Relaxed surfaces of Mo2N (Cmcm)

Miller indices refer to the conventional cell with roughly a = 2.9 Å, b = 4.9 Å, c = 10.2 Å. A slab's termination, or an adsorbate's site, needn't be the most stable one. Unless it was free, the lattice is the bulk crystal's, which may come from another functional.

A (001) slab (16 Mo and 8 N atoms), relaxed in r2SCAN:
24
Lattice="2.8347 0 0 -0.1662 5.0021 0 0 0 34.882" pbc="T T F"
N 1.469 0.624 7.632
Mo 0.066 1.609 8.582
Mo 1.323 4.075 8.733
Mo 1.248 0.82 10.95
Mo 2.595 3.34 10.975
N 2.665 1.659 12.365
N 1.168 4.163 12.358
Mo 1.27 0.824 13.773
Mo 2.608 3.325 13.771
Mo 0.068 1.779 16.034
Mo 1.4 4.278 16.037
N 1.502 0.941 17.436
N 0.001 3.442 17.446
Mo 0.066 1.777 18.846
Mo 1.402 4.28 18.849
Mo 1.273 0.824 21.111
Mo 2.605 3.325 21.109
N 2.668 1.662 22.524
N 1.165 4.16 22.518
Mo 1.261 0.839 23.907
Mo 2.582 3.321 23.932
Mo -0.011 1.574 26.149
Mo 1.4 4.11 26.3
N -0.032 3.125 27.25

A (001) slab (8 Mo and 4 N atoms), relaxed in r2SCAN with the first 6 atoms held:
12
Lattice="2.8347 0 0 -1.3342 2.5011 0 0 0 32.6173" pbc="T T F"
Mo 1.56 0.765 12.366
N 0.161 1.604 13.771
Mo 1.56 0.765 15.176
Mo -0.059 1.736 17.441
N 1.339 0.897 18.846
Mo -0.059 1.736 20.252
Mo -0.053 1.733 7.341
N 1.37 0.879 8.686
Mo -0.037 1.723 10.121
Mo 1.538 0.778 22.496
N 0.13 1.623 23.931
Mo 1.554 0.769 25.277

A (111) slab (20 Mo and 10 N atoms), relaxed in r2SCAN:
30
Lattice="2.8347 0 0 1.3342 10.4546 0 0 0 26.1939" pbc="T T F"
N 1.074 3.357 7.49
Mo 2.482 1.902 7.943
Mo 1.458 6.997 8.119
Mo 2.493 4.607 8.361
Mo 1.48 9.885 8.759
N 2.866 8.267 9.067
N 2.592 2.796 9.794
Mo 1.207 1.283 10.264
Mo 2.914 6.473 10.397
Mo 1.222 4.055 10.856
Mo 2.926 9.172 11.118
N 1.523 7.621 11.57
N 1.288 2.258 12.208
Mo 2.734 0.688 12.67
Mo 1.598 5.82 12.861
Mo 2.737 3.438 13.333
Mo 1.601 8.57 13.524
N 3.047 7 13.986
N 2.812 1.637 14.624
Mo 1.41 0.086 15.076
Mo 3.113 5.203 15.338
Mo 1.421 2.784 15.796
Mo 3.129 7.975 15.929
N 1.743 6.462 16.4
N 1.469 0.991 17.127
Mo 1.355 9.827 17.435
Mo 1.842 4.651 17.833
Mo 2.877 2.261 18.075
Mo 1.854 7.356 18.251
N 3.262 5.901 18.704

A (010) slab (20 Mo and 10 N atoms), relaxed in r2SCAN:
30
Lattice="2.9166 0 0 0 10.151 0 0 0 25.3609" pbc="T T F"
N 0 7.613 7.492
Mo 0 1.118 7.611
Mo 0 3.958 7.611
Mo 1.458 6.256 8.115
Mo 1.458 8.97 8.115
N 1.458 2.538 8.251
N 1.458 7.613 9.809
Mo 1.458 1.143 9.906
Mo 1.458 3.933 9.906
Mo 0 6.217 10.554
Mo 0 9.01 10.554
N 0 2.538 10.725
N 0 7.613 12.209
Mo 0 1.13 12.36
Mo 0 3.946 12.36
Mo 1.458 6.205 13.001
Mo 1.458 9.021 13.001
N 1.458 2.538 13.152
N 1.458 7.613 14.636
Mo 1.458 1.141 14.807
Mo 1.458 3.934 14.807
Mo 0 6.218 15.455
Mo 0 9.008 15.455
N 0 2.538 15.552
N 0 7.613 17.11
Mo 0 1.181 17.245
Mo 0 3.895 17.245
Mo 1.458 6.193 17.75
Mo 1.458 9.033 17.75
N 1.458 2.538 17.869
